Relaxed point defects in Si2CuP3 (Cc)

Each is one defect in a periodic cell, named by the atoms that it adds and removes. Nearby atoms may have rearranged, and its site needn't be the most stable one. Unless it was free, the lattice is the bulk crystal's, which may come from another functional.

One P vacancy (Cu8P23Si16, charge -3), loosely relaxed in r2SCAN:
47
Lattice="-5.2895 -5.5522 6.0291 5.2895 -5.5522 -6.0291 7.4758 -5.5522 6.0533" pbc="T T T"
P 4.251 -6.492 -2.993
Si 3.263 -8.384 -2.188
Cu 6.402 -6.519 -2.213
Si 3.06 -4.658 -2.234
P 9.529 -8.356 -0.001
P -0.021 -6.548 0.03
P -0.007 -2.784 0.032
P 6.339 -10.307 0.064
P 3.235 -8.329 0.093
P 6.3 -6.396 0.072
P 3.22 -4.686 0.059
Cu 2.088 -10.156 0.741
Cu 8.51 -10.226 0.746
Si 5.443 -8.328 0.743
Si 2.176 -2.786 0.743
Si 2.036 -6.511 0.84
P 5.386 -4.483 2.705
P 5.313 -11.95 3.047
P 2.098 -10.19 2.995
P 8.472 -10.225 3.025
P -1.06 -8.419 3.017
P 8.615 -13.905 3.096
P 5.326 -8.353 3.052
P 2.098 -6.604 3.137
P -1.059 -4.673 3.054
P 2.127 -2.843 3.065
Si 4.346 -13.88 3.728
Cu 4.328 -6.396 3.683
Cu 7.463 -12.094 3.817
Si 4.146 -10.186 3.826
Si 7.495 -8.373 3.777
Cu -2.106 -6.564 3.788
Si 1.021 -4.714 3.817
Si 0.997 -8.562 4.078
P 7.433 -15.786 6.008
P 4.214 -6.58 6.01
P 4.338 -10.211 6.095
P -2.175 -6.469 6.063
Cu 0.908 -8.655 6.408
Si 3.105 -12.042 6.745
Si 6.401 -13.924 6.787
Cu 6.472 -10.208 6.822
Si 3.102 -8.42 6.835
Si -0.057 -6.656 6.794
Si 6.274 -6.513 6.786
P 3.246 -12.045 9.043
Si 2.082 -10.163 9.736

One P vacancy (Cu8P23Si16, charge +1), loosely relaxed in r2SCAN:
47
Lattice="-5.2895 -5.5522 6.0291 5.2895 -5.5522 -6.0291 7.4758 -5.5522 6.0533" pbc="T T T"
P 4.247 -6.466 -3.04
Si 3.228 -8.374 -2.304
Cu 6.374 -6.498 -2.275
Si 3.119 -4.601 -2.339
P 6.41 -10.177 0.013
P 3.165 -8.279 -0.019
P 6.349 -6.462 -0.006
P 3.254 -4.62 -0.044
P 0.046 -2.682 -0.01
P 9.536 -8.377 0.072
Si 1.889 -6.416 0.489
Cu 2.149 -10.153 0.709
Si 5.348 -8.296 0.735
Si 2.228 -2.735 0.714
Cu 5.372 -4.604 0.766
Cu 8.486 -10.208 0.952
P -1.01 -8.302 2.852
P 2.123 -6.462 2.868
P 2.124 -10.214 2.977
P 5.326 -8.342 3.045
P -1.053 -4.673 2.981
P 5.29 -4.668 3.016
P 2.147 -2.782 3.019
P 8.49 -13.881 3.144
P 5.457 -12.051 3.189
P 8.415 -10.364 3.241
Si 1.138 -8.34 3.682
Cu 4.23 -6.513 3.748
Si 1.033 -4.644 3.73
Si 4.298 -13.943 3.798
Si 4.205 -10.193 3.761
Si 7.505 -8.376 3.773
Cu -2.052 -6.528 3.764
Cu 7.549 -12.204 4.679
P 7.493 -15.744 6.01
P 1.103 -8.309 6.022
P 4.214 -6.455 6.022
P 4.29 -10.207 6.05
P -2.047 -6.445 6.051
Si 6.529 -13.725 6.501
Si 3.15 -12.055 6.765
Cu 6.367 -9.969 6.815
Si 3.252 -8.282 6.806
Si 0.033 -6.481 6.844
Si 6.313 -6.429 6.768
P 3.288 -12.059 9.048
Si 2.096 -10.243 9.779

One P vacancy (Cu8P23Si16, charge -1), loosely relaxed in r2SCAN:
47
Lattice="-5.2895 -5.5522 6.0291 5.2895 -5.5522 -6.0291 7.4758 -5.5522 6.0533" pbc="T T T"
P 4.238 -6.474 -3.035
Si 3.216 -8.36 -2.262
Cu 6.38 -6.506 -2.265
Si 3.115 -4.606 -2.266
P 0.039 -10.278 0.005
P 6.387 -10.129 0.031
P 3.028 -8.169 -0.001
P 6.365 -6.479 0.01
P 3.162 -4.701 0.001
P 0.032 -2.764 0.005
Si 1.313 -6.211 0.515
Cu 2.193 -10.142 0.749
Si 5.249 -8.264 0.732
Si 2.248 -2.756 0.713
Cu 8.552 -10.137 0.81
Cu 5.309 -4.629 0.762
P 2.042 -6.458 2.861
P -1.053 -4.653 2.949
P 2.132 -10.188 3.025
P -1.013 -8.357 2.985
P 5.313 -8.344 3.043
P 5.304 -4.659 3.028
P 2.163 -2.797 3.037
P 8.487 -13.877 3.147
P 5.415 -12.027 3.139
P 8.48 -10.233 3.086
Si 1.133 -8.33 3.749
Cu 4.187 -6.512 3.714
Si 4.333 -13.924 3.806
Si 4.201 -10.181 3.805
Si 7.509 -8.348 3.765
Cu -2.049 -6.514 3.781
Si 1.007 -4.644 3.76
Cu 7.499 -12.008 4.167
P 4.218 -6.48 6.009
P 4.395 -13.863 6.096
P 4.419 -10.242 6.09
P 1.112 -8.351 6.069
P -2.045 -6.442 6.055
Si 6.744 -13.778 6.692
Cu 6.759 -10.381 6.696
Si 3.182 -12.067 6.779
Si 3.296 -8.325 6.813
Si 0.036 -6.477 6.824
Si 6.321 -6.504 6.766
P 3.287 -12.033 9.064
Si 2.095 -10.226 9.831

One P vacancy (Cu8P23Si16, charge -2, atomic moments summing to 0.6 μB), loosely relaxed in r2SCAN:
47
Lattice="-5.2895 -5.5522 6.0291 5.2895 -5.5522 -6.0291 7.4758 -5.5522 6.0533" pbc="T T T"
P 4.258 -6.489 -2.996
Si 3.242 -8.373 -2.213
Cu 6.406 -6.535 -2.218
Si 3.072 -4.655 -2.231
P 9.551 -8.378 0.019
P 0.004 -6.525 0.017
P -0.019 -2.796 0.03
P 6.336 -10.326 0.06
P 3.225 -8.339 0.088
P 6.307 -6.468 0.061
P 3.254 -4.646 0.051
Cu 8.509 -10.249 0.738
Cu 2.056 -10.136 0.771
Si 5.43 -8.368 0.753
Si 2.073 -6.487 0.811
Si 2.157 -2.785 0.757
P 5.396 -4.49 2.712
P 5.326 -11.97 3.031
P 2.091 -10.198 3.038
P 8.483 -10.209 3.021
P 8.587 -13.901 3.066
P -1.052 -8.393 3.053
P 5.314 -8.354 3.056
P 2.117 -6.575 3.115
P -1.079 -4.672 3.058
P 2.139 -2.853 3.073
Si 4.359 -13.891 3.738
Cu 4.334 -6.384 3.674
Cu 7.479 -12.078 3.804
Si 4.169 -10.202 3.82
Si 7.489 -8.372 3.777
Cu -2.123 -6.552 3.812
Si 1.004 -4.706 3.814
Si 1.048 -8.482 4.026
P 7.415 -15.78 6.028
P 4.205 -6.604 5.995
P 4.347 -10.244 6.09
P -2.223 -6.443 6.091
Cu 0.894 -8.613 6.431
Si 6.425 -13.897 6.804
Si 3.108 -12.075 6.752
Cu 6.468 -10.217 6.833
Si 3.125 -8.459 6.795
Si -0.117 -6.649 6.784
Si 6.267 -6.523 6.787
P 3.236 -12.045 9.05
Si 2.083 -10.161 9.745

One Cu vacancy (Cu7P24Si16, charge -1), loosely relaxed in r2SCAN:
47
Lattice="-5.2895 -5.5522 6.0291 5.2895 -5.5522 -6.0291 7.4758 -5.5522 6.0533" pbc="T T T"
P 4.261 -6.464 -2.999
Cu 6.422 -6.457 -2.293
Si 3.107 -4.629 -2.263
Si 3.239 -8.355 -2.247
P 0.062 -10.199 0.038
P 6.4 -10.199 0.014
P 3.163 -8.386 0.046
P 6.359 -6.474 -0.014
P 3.211 -4.649 0.013
P 0.006 -2.754 0.027
Si 5.349 -8.312 0.735
Si 2.062 -6.502 0.748
Si 2.205 -2.727 0.733
Cu 8.532 -10.155 0.781
Cu 5.346 -4.611 0.768
P 2.127 -10.142 2.887
P 5.351 -12.012 3.038
P 8.503 -10.192 3.042
P 5.34 -8.353 3.045
P 2.159 -6.472 3.032
P -1.076 -4.647 3.013
P 5.312 -4.637 3.033
P 2.15 -2.796 3.041
P -1.044 -8.338 3.064
Si 4.324 -13.899 3.774
Cu 7.482 -12.063 3.797
Si 4.148 -10.177 3.75
Si 1.153 -8.378 3.771
Si 7.514 -8.35 3.784
Cu -2.098 -6.501 3.836
Cu 4.292 -6.508 3.786
Si 1.003 -4.632 3.76
P 4.297 -10.194 6.041
P 4.29 -13.858 6.074
P 7.45 -12.03 6.064
P 1.091 -8.303 6.068
P 4.259 -6.475 6.051
P -2.176 -6.369 6.114
Si 6.472 -13.881 6.803
Si 3.137 -12.025 6.795
Cu 6.433 -10.155 6.808
Si 3.27 -8.31 6.795
Si -0.086 -6.473 6.777
Si 6.34 -6.457 6.799
P 3.253 -12.016 9.081
P 3.244 -8.355 9.095
Si 2.09 -10.18 9.845

One Si vacancy (Cu8P24Si15, charge -4), relaxed in r2SCAN:
47
Lattice="-5.2895 -5.5522 6.0291 5.2895 -5.5522 -6.0291 7.4758 -5.5522 6.0533" pbc="T T T"
P 7.396 -8.327 -2.996
P 4.284 -6.437 -3
Si 3.096 -4.54 -2.361
Cu 6.466 -6.404 -2.277
Si 3.298 -8.348 -2.238
P 3.204 -4.641 -0.059
P 0.027 -10.177 0.011
P 6.394 -10.227 -0.022
P -0.012 -6.507 0.039
P 6.353 -6.454 0.009
P 0.012 -2.753 0.018
P 3.205 -8.291 0.05
Si 5.394 -8.326 0.746
Si 2.213 -2.759 0.735
Cu 2.183 -10.165 0.831
Cu 8.53 -10.15 0.76
Cu 5.342 -4.556 0.758
Si 2.068 -6.44 0.857
P 8.46 -10.225 3.036
P -0.967 -8.383 3.015
P -1.033 -4.653 3.038
P 5.281 -4.633 3.039
P 8.588 -13.919 3.107
P 5.364 -12.005 3.061
P 2.041 -9.937 3.105
P 5.31 -8.398 3.053
P 2.085 -6.658 3.061
Si 4.29 -13.875 3.734
Si 4.041 -10.235 3.731
Si 1.102 -4.746 3.684
Cu 7.483 -12.104 3.831
Si 7.484 -8.369 3.756
Cu -2.082 -6.544 3.77
Cu 4.266 -6.517 3.765
P 4.271 -13.839 6.029
P 4.282 -10.162 6.046
P 1.152 -8.279 5.99
P -2.072 -6.475 6.051
P 4.261 -6.499 6.056
Si 3.141 -11.996 6.784
Cu 6.428 -10.164 6.816
Si 3.187 -8.301 6.831
Si 0.036 -6.567 6.813
Si 6.338 -6.461 6.805
Si 6.412 -13.871 6.877
P 3.245 -12.02 9.08
Si 2.071 -10.178 9.817

One Si vacancy (Cu8P24Si15, charge -3, atomic moments summing to 0.6 μB), loosely relaxed in r2SCAN:
47
Lattice="-5.2895 -5.5522 6.0291 5.2895 -5.5522 -6.0291 7.4758 -5.5522 6.0533" pbc="T T T"
P 7.39 -8.321 -2.985
P 4.275 -6.436 -2.999
Si 3.092 -4.538 -2.352
Cu 6.467 -6.389 -2.271
Si 3.285 -8.349 -2.249
P 0.005 -10.169 0.033
P 6.394 -10.224 -0.026
P -0.014 -6.505 0.037
P 6.349 -6.448 0.013
P 3.203 -4.641 -0.046
P 0.011 -2.755 0.018
P 3.196 -8.29 0.056
Si 5.389 -8.33 0.743
Si 2.203 -2.763 0.745
Cu 2.168 -10.179 0.818
Cu 8.525 -10.154 0.769
Cu 5.334 -4.568 0.779
Si 2.062 -6.437 0.856
P 5.38 -12.022 3.034
P 8.456 -10.222 3.041
P -0.974 -8.377 3.032
P 5.319 -8.384 3.048
P -1.037 -4.651 3.036
P 5.288 -4.64 3.05
P 8.577 -13.914 3.095
P 2.053 -9.952 3.126
P 2.086 -6.641 3.06
Si 4.289 -13.873 3.73
Si 4.093 -10.24 3.72
Si 1.101 -4.741 3.688
Cu 7.483 -12.1 3.832
Si 7.492 -8.36 3.756
Cu -2.083 -6.528 3.776
Cu 4.265 -6.511 3.766
P 4.269 -13.85 6.023
P 4.297 -10.161 6.04
P 1.153 -8.328 5.983
P 4.255 -6.49 6.049
P -2.078 -6.476 6.062
Si 3.152 -11.999 6.767
Cu 6.435 -10.167 6.817
Si 3.201 -8.306 6.814
Si 0.045 -6.575 6.778
Si 6.331 -6.469 6.801
Si 6.403 -13.856 6.89
P 3.251 -12.013 9.07
Si 2.084 -10.177 9.817

One interstitial P atom (Cu8P25Si16, charge +1), loosely relaxed in r2SCAN:
49
Lattice="-5.2895 -5.5522 6.0291 5.2895 -5.5522 -6.0291 7.4758 -5.5522 6.0533" pbc="T T T"
P 7.434 -8.355 -2.974
P 4.291 -6.469 -2.964
Si 3.127 -4.631 -2.277
Cu 6.403 -6.532 -2.204
Si 3.38 -8.38 -2.12
P -0.026 -10.162 0.036
P 9.496 -8.34 0.028
P 6.349 -6.451 0.041
P 3.187 -4.622 0.02
P 6.398 -10.216 0.05
P 3.273 -8.299 0.133
P -0.008 -2.768 0.053
Cu 8.521 -10.215 0.826
Si 5.424 -8.306 0.834
Si 2.068 -6.469 0.756
Cu 5.308 -4.579 0.83
Si 2.14 -2.713 0.766
Cu 2.043 -10.012 0.856
P -1.119 -8.327 2.942
P 5.327 -11.987 3.016
P 2.21 -6.469 3.023
P 2.113 -10.227 3.088
P 8.509 -10.211 3.081
P 5.373 -8.372 3.115
P -1.022 -4.673 3.056
P 5.308 -4.663 3.133
P 8.732 -13.902 3.256
Si 1.081 -8.35 3.519
Si 4.296 -13.869 3.776
Cu 7.484 -12.082 3.789
Si 4.194 -10.184 3.834
Si 7.539 -8.361 3.822
Cu -2.103 -6.496 3.82
Cu 4.318 -6.536 3.829
Si 1.046 -4.654 3.786
P 0.354 -8.178 5.595
P 7.466 -12.051 6.045
P 4.417 -10.296 6.084
P 4.291 -6.486 6.093
P -2.358 -6.325 6.069
Si 6.364 -13.86 6.74
Si -0.278 -6.36 6.748
Si 3.134 -12.028 6.813
Si 6.364 -6.463 6.838
Cu 6.531 -10.205 6.858
Si 3.643 -8.416 6.99
P 1.508 -8.396 7.311
P 3.26 -12.022 9.087
Si 2.159 -10.171 9.849

One interstitial P atom (Cu8P25Si16, charge +3), loosely relaxed in r2SCAN:
49
Lattice="-5.2895 -5.5522 6.0291 5.2895 -5.5522 -6.0291 7.4758 -5.5522 6.0533" pbc="T T T"
P 7.45 -8.361 -2.926
P 4.302 -6.489 -2.938
Si 3.271 -8.36 -2.22
Cu 6.413 -6.531 -2.206
Si 3.219 -4.675 -2.137
P 6.329 -6.488 0.035
P 0.032 -10.214 0.055
P 6.381 -10.248 0.068
P 3.228 -8.378 0.069
P 9.513 -8.366 0.141
P 3.266 -4.62 0.113
P 0.009 -2.67 0.101
P 0.085 -6.555 0.331
Cu 2.145 -10.175 0.815
Si 5.391 -8.34 0.789
Si 2.254 -6.505 0.844
Cu 5.382 -4.626 0.846
Si 2.187 -2.746 0.808
Cu 8.472 -10.248 0.955
Cu 7.485 -12.038 2.695
P 5.218 -12.113 2.919
P 2.145 -10.239 3.055
P -1.037 -8.361 3.094
P 5.33 -8.368 3.092
P 2.213 -6.515 3.11
P -1.028 -4.661 3.062
P 5.327 -4.692 3.082
P 8.545 -10.092 3.271
Cu -2.093 -6.52 3.746
Si 4.306 -13.999 3.831
Si 4.216 -10.221 3.802
Si 1.164 -8.404 3.789
Si 7.457 -8.179 3.848
Si 1.058 -4.658 3.8
Cu 4.326 -6.528 3.873
P 6.994 -10.936 4.715
P -2.21 -6.477 5.982
P 4.295 -10.247 6.093
P 1.088 -8.354 6.067
P 4.233 -6.494 6.124
Si -0.138 -6.54 6.689
Si 3.096 -12.032 6.831
Si 3.256 -8.363 6.817
Si 6.384 -13.984 6.877
Cu 6.502 -10.126 6.866
Si 6.299 -6.438 6.891
P 3.275 -11.964 9.087
P 3.296 -8.403 9.106
Si 2.092 -10.178 9.863

One interstitial P atom (Cu8P25Si16, charge -1), loosely relaxed in r2SCAN:
49
Lattice="-5.2895 -5.5522 6.0291 5.2895 -5.5522 -6.0291 7.4758 -5.5522 6.0533" pbc="T T T"
P 4.284 -6.537 -3.136
Si 3.107 -4.715 -2.538
Si 3.213 -8.354 -2.257
P 7.369 -8.336 -2.34
Cu 6.287 -6.414 -2.146
P 3.353 -4.686 -0.358
P 0.037 -10.184 -0.005
P 3.156 -8.198 0.031
P 0.032 -6.416 0.016
P 6.321 -10.315 0.136
P 6.352 -6.506 0.117
Si 2.197 -2.775 0.168
Cu 8.507 -10.181 0.746
Si 5.31 -8.367 0.748
Cu 2.16 -10.094 0.757
Cu 5.336 -4.628 0.789
Si 2.089 -6.217 0.861
P 2.364 -3.928 1.936
P 8.44 -10.25 2.979
P 2.096 -10.229 3.009
P -1.025 -8.361 3.029
P 5.275 -8.387 3.012
P -1.056 -4.603 2.98
P 5.281 -12.114 3.119
P 2.114 -6.57 3.139
P 5.257 -4.66 3.068
Si 7.454 -8.374 3.625
Cu -2.07 -6.481 3.712
Cu 7.444 -12.095 3.807
Si 4.164 -10.224 3.781
Si 1.115 -8.421 3.847
Cu 4.266 -6.565 3.809
Si 0.95 -4.72 3.918
Si 4.302 -13.962 4.004
P 7.442 -8.334 5.855
P 4.261 -6.489 6.049
P -2.115 -6.386 5.976
P 4.281 -10.191 6.052
P 1.091 -8.346 6.131
P 4.385 -13.873 6.231
Si 6.375 -6.516 6.689
Si 6.568 -13.811 6.837
Si 3.16 -12.035 6.816
Cu 6.421 -10.117 6.77
Si 3.266 -8.31 6.812
Si -0.122 -6.566 6.882
P 3.254 -12.023 9.069
P 3.228 -8.362 9.089
Si 2.071 -10.192 9.813

One interstitial P atom (Cu8P25Si16, charge -3), loosely relaxed in r2SCAN:
49
Lattice="-5.2895 -5.5522 6.0291 5.2895 -5.5522 -6.0291 7.4758 -5.5522 6.0533" pbc="T T T"
P 4.229 -6.462 -3
Si 3.043 -4.651 -2.282
Cu 6.353 -6.553 -2.248
Si 3.229 -8.343 -2.137
P 6.448 -10.292 0.037
P 0.044 -10.101 -0.027
P 9.441 -8.34 0.038
P 6.267 -6.547 0.017
P 3.05 -4.719 0
P 0.029 -2.619 -0.01
P 3.257 -8.339 0.113
Cu 2.137 -10.184 0.737
Si 2.153 -2.776 0.727
Cu 8.54 -10.211 0.803
Si 5.398 -8.41 0.786
Si 1.961 -6.581 0.78
Cu 5.103 -4.772 0.798
P 5.31 -12.021 2.92
P -1.139 -8.371 2.948
P 2.081 -10.255 2.978
P 8.443 -10.162 3.042
P 5.295 -4.62 3.03
P 2.126 -2.832 3.027
P 5.315 -8.377 3.067
P 2.127 -6.536 3.057
P -1.077 -4.645 3.145
P 8.555 -13.779 3.256
Si 0.997 -8.434 3.687
Cu -2.164 -6.533 3.734
Si 4.304 -13.881 3.782
Si 4.15 -10.2 3.848
Si 7.5 -8.284 3.76
Cu 4.285 -6.51 3.781
Si 1.016 -4.673 3.801
Cu 7.393 -11.982 3.857
P 4.975 -11.019 5.7
P 0.805 -8.5 5.926
P -2.154 -6.503 5.993
P 7.34 -11.926 6.146
P 2.784 -9.469 6.057
P 4.311 -6.468 6.062
Si 6.337 -13.84 6.711
Si 3.088 -11.774 6.689
Si -0.064 -6.582 6.708
Si 6.36 -6.336 6.779
Cu 6.249 -9.727 7.018
Si 4.259 -8.372 7.226
P 3.199 -11.928 8.996
Si 2.092 -10.088 9.79

One interstitial P atom (Cu8P25Si16, charge +2, atomic moments summing to 0.5 μB), loosely relaxed in r2SCAN:
49
Lattice="-5.2895 -5.5522 6.0291 5.2895 -5.5522 -6.0291 7.4758 -5.5522 6.0533" pbc="T T T"
P 7.443 -8.368 -2.934
P 4.301 -6.489 -2.932
Si 3.264 -8.355 -2.196
Cu 6.418 -6.529 -2.205
Si 3.202 -4.675 -2.15
P 0.025 -10.206 0.047
P 6.336 -6.491 0.039
P 6.39 -10.25 0.056
P 3.228 -8.353 0.082
P 9.535 -8.365 0.124
P 3.257 -4.617 0.106
P 0.01 -2.679 0.119
P 0.085 -6.495 0.392
Cu 2.141 -10.163 0.8
Si 5.399 -8.347 0.79
Cu 5.376 -4.621 0.838
Si 2.182 -2.738 0.804
Cu 8.484 -10.253 0.939
Si 2.243 -6.49 0.871
Cu 7.473 -12.075 2.728
P 5.215 -12.119 2.879
P 2.151 -10.238 3.044
P -1.029 -8.369 3.089
P 5.35 -8.377 3.087
P 2.23 -6.507 3.129
P 5.326 -4.685 3.077
P -1.055 -4.65 3.096
P 8.549 -10.118 3.226
Cu -2.103 -6.533 3.737
Si 4.303 -13.989 3.816
Si 4.228 -10.229 3.791
Si 1.173 -8.402 3.788
Si 1.04 -4.661 3.803
Si 7.477 -8.224 3.867
Cu 4.353 -6.542 3.874
P 6.989 -10.966 4.721
P -2.217 -6.471 5.97
P 4.279 -10.235 6.087
P 1.088 -8.348 6.058
P 4.263 -6.5 6.117
Si -0.149 -6.54 6.668
Si 3.105 -12.039 6.827
Si 3.249 -8.341 6.827
Si 6.411 -13.954 6.866
Cu 6.435 -10.095 6.908
Si 6.316 -6.442 6.891
P 3.263 -11.985 9.088
P 3.302 -8.418 9.108
Si 2.089 -10.188 9.861

One interstitial P atom (Cu8P25Si16, charge -2, atomic moments summing to 0.5 μB), loosely relaxed in r2SCAN:
49
Lattice="-5.2895 -5.5522 6.0291 5.2895 -5.5522 -6.0291 7.4758 -5.5522 6.0533" pbc="T T T"
P 4.244 -6.449 -2.987
Si 3.044 -4.641 -2.281
Cu 6.362 -6.556 -2.239
Si 3.267 -8.331 -2.102
P 6.433 -10.285 0.033
P 0.043 -10.076 -0.03
P 9.431 -8.331 0.016
P 6.234 -6.554 0.021
P 3.05 -4.709 -0.001
P 0.04 -2.61 -0.007
P 3.242 -8.338 0.134
Cu 2.125 -10.182 0.742
Si 2.164 -2.769 0.729
Cu 8.538 -10.221 0.798
Si 5.386 -8.416 0.803
Si 1.978 -6.564 0.792
Cu 5.094 -4.767 0.803
P 5.325 -12.036 2.919
P -1.147 -8.357 2.944
P 2.074 -10.256 2.979
P 8.446 -10.167 3.039
P 5.304 -4.636 3.029
P 2.134 -2.826 3.026
P 5.319 -8.387 3.082
P 2.139 -6.533 3.066
P -1.071 -4.628 3.142
P 8.615 -13.801 3.24
Si 0.992 -8.426 3.681
Cu -2.159 -6.515 3.733
Si 4.306 -13.896 3.762
Cu 7.417 -12.011 3.839
Si 4.145 -10.217 3.828
Si 7.505 -8.29 3.756
Cu 4.298 -6.522 3.802
Si 1.03 -4.666 3.794
P 4.939 -10.999 5.74
P 0.761 -8.488 5.915
P 2.716 -9.477 6.039
P -2.163 -6.487 5.993
P 7.358 -11.923 6.134
P 4.338 -6.481 6.08
Si 6.324 -13.82 6.713
Si 3.039 -11.772 6.701
Si -0.078 -6.565 6.705
Si 6.385 -6.326 6.789
Cu 6.267 -9.751 7.012
Si 4.23 -8.424 7.174
P 3.208 -11.94 8.993
Si 2.107 -10.105 9.778

One interstitial Cu atom (Cu9P24Si16, charge +1), loosely relaxed in r2SCAN:
49
Lattice="-5.2895 -5.5522 6.0291 5.2895 -5.5522 -6.0291 7.4758 -5.5522 6.0533" pbc="T T T"
P 7.447 -8.355 -2.954
P 4.268 -6.461 -2.982
Si 3.237 -8.351 -2.253
Si 3.104 -4.626 -2.258
Cu 6.395 -6.515 -2.227
P 0.007 -10.192 0.013
P 6.397 -10.207 0.05
P 3.169 -8.303 0.044
P 3.228 -4.635 0.015
P 6.35 -6.589 0.094
P 0.007 -2.755 0.05
Cu 2.132 -10.166 0.703
Cu 8.524 -10.153 0.812
Si 5.312 -8.381 0.807
Si 2.055 -6.449 0.764
Cu 5.37 -4.594 0.756
Si 2.184 -2.769 0.778
P 2.14 -10.164 2.969
P -1.038 -8.348 3.045
P 2.185 -6.428 3.038
P -1.08 -4.647 3.047
P 5.326 -4.637 3.017
P 8.535 -13.9 3.089
P 5.367 -12.028 3.067
P 8.5 -10.199 3.062
P 5.338 -8.336 3.092
Si 4.335 -13.914 3.792
Cu 7.492 -12.066 3.819
Si 4.234 -10.183 3.777
Si 7.523 -8.361 3.812
Si 1.136 -8.289 3.757
Cu -2.075 -6.52 3.799
Cu 4.305 -6.482 3.805
Si 0.994 -4.625 3.795
Cu 2.058 -10.254 5.274
P 4.302 -13.888 6.086
P 7.451 -12.007 6.074
P 4.307 -10.206 6.087
P 1.112 -8.223 6.075
P -2.136 -6.481 6.052
P 4.273 -6.445 6.063
Si 6.475 -13.857 6.807
Si 3.294 -8.265 6.831
Si 6.343 -6.469 6.819
Si -0.088 -6.446 6.832
Si 3.158 -12.095 6.859
Cu 6.459 -10.146 6.854
P 3.271 -12.031 9.122
Si 2.101 -10.187 9.819

One interstitial Si atom (Cu8P24Si17, charge +2), relaxed in r2SCAN:
49
Lattice="-5.2895 -5.5522 6.0291 5.2895 -5.5522 -6.0291 7.4758 -5.5522 6.0533" pbc="T T T"
P 4.208 -6.472 -3.004
Si 3.206 -8.371 -2.289
Si 3.054 -4.639 -2.258
Cu 6.422 -6.537 -2.128
P 6.421 -10.199 0.025
P 3.258 -8.202 -0.017
P 3.23 -4.647 0.012
P 9.579 -8.327 0.052
P 6.382 -6.452 0.087
Cu 2.186 -9.949 0.715
Si 5.398 -8.323 0.749
Si 2.099 -2.825 0.701
Cu 8.543 -10.167 0.77
Si 2.028 -6.439 0.756
Cu 5.334 -4.592 0.794
Si 1.302 -11.76 1.667
P 8.481 -10.229 3.007
P 5.32 -8.346 3.016
P 2.154 -6.465 3.027
P -1.09 -4.654 3.009
P 5.285 -4.672 3.036
P 5.377 -12.057 3.052
P 2.161 -10.111 3.099
P -1.097 -8.346 3.061
P 2.169 -2.875 3.061
Si 7.492 -8.384 3.71
Si 4.346 -13.934 3.798
Cu 7.496 -12.084 3.797
Si 4.285 -10.207 3.78
Si 1.048 -8.284 3.791
Cu -2.111 -6.485 3.811
Cu 4.268 -6.536 3.778
Si 0.967 -4.663 3.795
P 7.446 -15.72 6.011
P 7.449 -12.024 6.044
P 4.304 -10.191 6.048
P 7.418 -8.38 5.972
P 4.252 -6.472 6.027
P 1.079 -8.319 6.07
P -2.109 -6.476 6.067
Si 6.447 -13.832 6.811
Si 3.185 -12.03 6.798
Cu 6.417 -10.181 6.808
Si 3.269 -8.307 6.766
Si -0.016 -6.465 6.818
Si 6.339 -6.525 6.757
P 3.26 -12.037 9.073
P 3.23 -8.358 9.053
Si 2.092 -10.191 9.746

One interstitial Si atom (Cu8P24Si17, charge +1, atomic moments summing to 0.3 μB), loosely relaxed in r2SCAN:
49
Lattice="-5.2895 -5.5522 6.0291 5.2895 -5.5522 -6.0291 7.4758 -5.5522 6.0533" pbc="T T T"
P 4.201 -6.475 -2.999
Si 3.194 -8.376 -2.285
Si 3.052 -4.629 -2.256
Cu 6.431 -6.55 -2.136
P 6.411 -10.202 0.022
P 3.244 -8.223 -0.017
P 3.226 -4.648 0.011
P 6.379 -6.456 0.081
Cu 2.174 -9.98 0.712
Si 5.377 -8.323 0.739
Si 2.057 -2.859 0.714
Cu 8.534 -10.168 0.768
Si 2.03 -6.445 0.76
Cu 5.332 -4.592 0.793
Si 1.304 -11.815 1.654
P 8.478 -10.215 3.006
P 5.312 -8.334 2.995
P 2.15 -6.47 3.03
P 5.284 -4.658 3.039
P -1.077 -4.642 3
P 5.373 -12.057 3.061
P 2.158 -10.118 3.095
P -1.072 -8.344 3.07
P 2.22 -2.884 3.068
Si 7.474 -8.367 3.69
Si 4.352 -13.929 3.849
Cu 7.494 -12.075 3.797
Si 4.279 -10.193 3.768
Si 1.056 -8.292 3.808
Cu -2.108 -6.479 3.797
Cu 4.267 -6.526 3.782
Si 0.979 -4.649 3.787
P 7.413 -8.372 5.923
P 7.448 -15.701 6.009
P 7.452 -12.025 6.049
P 4.305 -10.186 6.038
P 4.264 -6.47 6.036
P 4.308 -13.875 6.104
P 1.093 -8.319 6.078
P -2.119 -6.515 6.062
Si 6.451 -13.828 6.833
Si 3.184 -12.026 6.796
Cu 6.423 -10.168 6.797
Si 3.274 -8.299 6.776
Si -0.028 -6.475 6.823
Si 6.362 -6.522 6.75
P 3.255 -12.021 9.07
P 3.238 -8.347 9.055
Si 2.086 -10.17 9.753

P in place of one Cu atom (Cu7P25Si16, charge +2), loosely relaxed in r2SCAN:
48
Lattice="-5.2895 -5.5522 6.0291 5.2895 -5.5522 -6.0291 7.4758 -5.5522 6.0533" pbc="T T T"
P 7.438 -8.344 -2.964
P 4.237 -6.471 -2.996
Si 3.227 -8.396 -2.297
Cu 6.393 -6.479 -2.302
Si 3.064 -4.64 -2.275
P 6.45 -10.191 0.017
P 9.545 -8.299 0.041
P 6.37 -6.431 -0.023
P 3.176 -4.627 -0.006
P -0.022 -2.734 0.029
P 3.348 -8.246 0.061
Cu 5.281 -4.609 0.734
Cu 8.545 -10.154 0.787
Si 5.497 -8.297 0.785
Si 1.988 -6.439 0.788
Si 2.106 -2.761 0.796
P 2.292 -10.126 0.856
P 5.4 -12.056 3.048
P 8.478 -10.205 3.03
P 2.176 -6.445 3.039
P -1.052 -4.66 3.01
P 5.268 -4.649 2.974
P 2.22 -10.202 3.074
P -1.077 -8.337 3.063
P 5.385 -8.318 3.066
Si 1.102 -8.298 3.741
Si 4.328 -13.92 3.778
Cu 7.511 -12.081 3.807
Si 4.335 -10.186 3.792
Si 7.548 -8.343 3.789
Cu -2.107 -6.473 3.819
Cu 4.292 -6.511 3.778
Si 1.007 -4.623 3.783
P 7.186 -15.764 6.002
P 1.076 -8.354 6.036
P 4.182 -6.494 6.029
P 7.429 -12.046 6.052
P 4.349 -10.193 6.07
P -2.032 -6.46 6.064
Si 6.382 -13.838 6.81
Si 3.159 -12.008 6.779
Cu 6.475 -10.157 6.82
Si 3.264 -8.338 6.785
Si 0.055 -6.466 6.815
Si 6.221 -6.509 6.805
P 3.254 -12.005 9.073
P 3.23 -8.377 9.099
Si 2.033 -10.197 9.781
